Relaxed point defects in LiCu3S3 (R3m)

Each is one defect in a periodic cell, named by the atoms that it adds and removes. Nearby atoms may have rearranged, and its site needn't be the most stable one. Unless it was free, the lattice is the bulk crystal's, which may come from another functional.

One Cu vacancy (Cu20Li7S21), relaxed in r2SCAN:
48
Lattice="9.4177 3.2624 0 -1.8835 -9.7872 0 -1.8835 -1.0875 -10.3524" pbc="T T T"
S -1.883 -7.614 -10.054
S 3.758 -4.364 -10.061
S -0.005 -4.332 -10.06
S 1.9 -1.09 -10.055
S 1.879 -7.604 -10.004
S 5.652 -1.097 -10.007
S 7.539 2.176 -10.009
Cu 0.008 -8.694 -9.339
Cu -1.888 -5.435 -9.342
Cu 1.867 -5.439 -9.336
Cu 5.651 -5.447 -9.34
Cu 0.003 -2.156 -9.333
Cu 3.782 -2.188 -9.34
Cu 1.974 -7.654 -7.661
Cu 5.645 -0.986 -7.665
Cu 7.449 2.118 -7.665
Cu -1.884 -7.612 -7.535
Cu -0.005 -4.352 -7.516
Cu 3.775 -4.353 -7.518
Cu 1.882 -1.08 -7.515
S 3.785 -2.171 -7.052
S 0.026 -8.673 -7.046
S 1.879 -5.451 -7.046
S 5.661 -5.473 -7.045
S -1.917 -5.428 -7.049
S -0.013 -2.16 -7.042
S 5.649 1.088 -6.938
Cu 0.001 -6.531 -3.462
Cu 3.768 -6.535 -3.454
Cu 3.77 0.007 -3.46
Cu 7.527 0 -3.457
Cu -1.894 -9.792 -3.443
Cu 1.875 -3.264 -3.421
Cu 5.65 -3.265 -3.444
S -0.007 -8.706 -3.298
S 1.885 -5.442 -3.296
S 5.644 -5.438 -3.252
S -0.008 -2.177 -3.251
S 3.763 -2.173 -3.339
S 7.537 -2.178 -3.301
S 5.65 1.084 -3.216
Li 3.769 -2.171 -0.963
Li -0.033 -8.729 -0.912
Li 1.923 -5.454 -0.91
Li 5.649 -5.549 -0.859
Li -0.098 -2.119 -0.858
Li 7.53 -2.135 -0.915
Li 5.749 1.145 -0.833
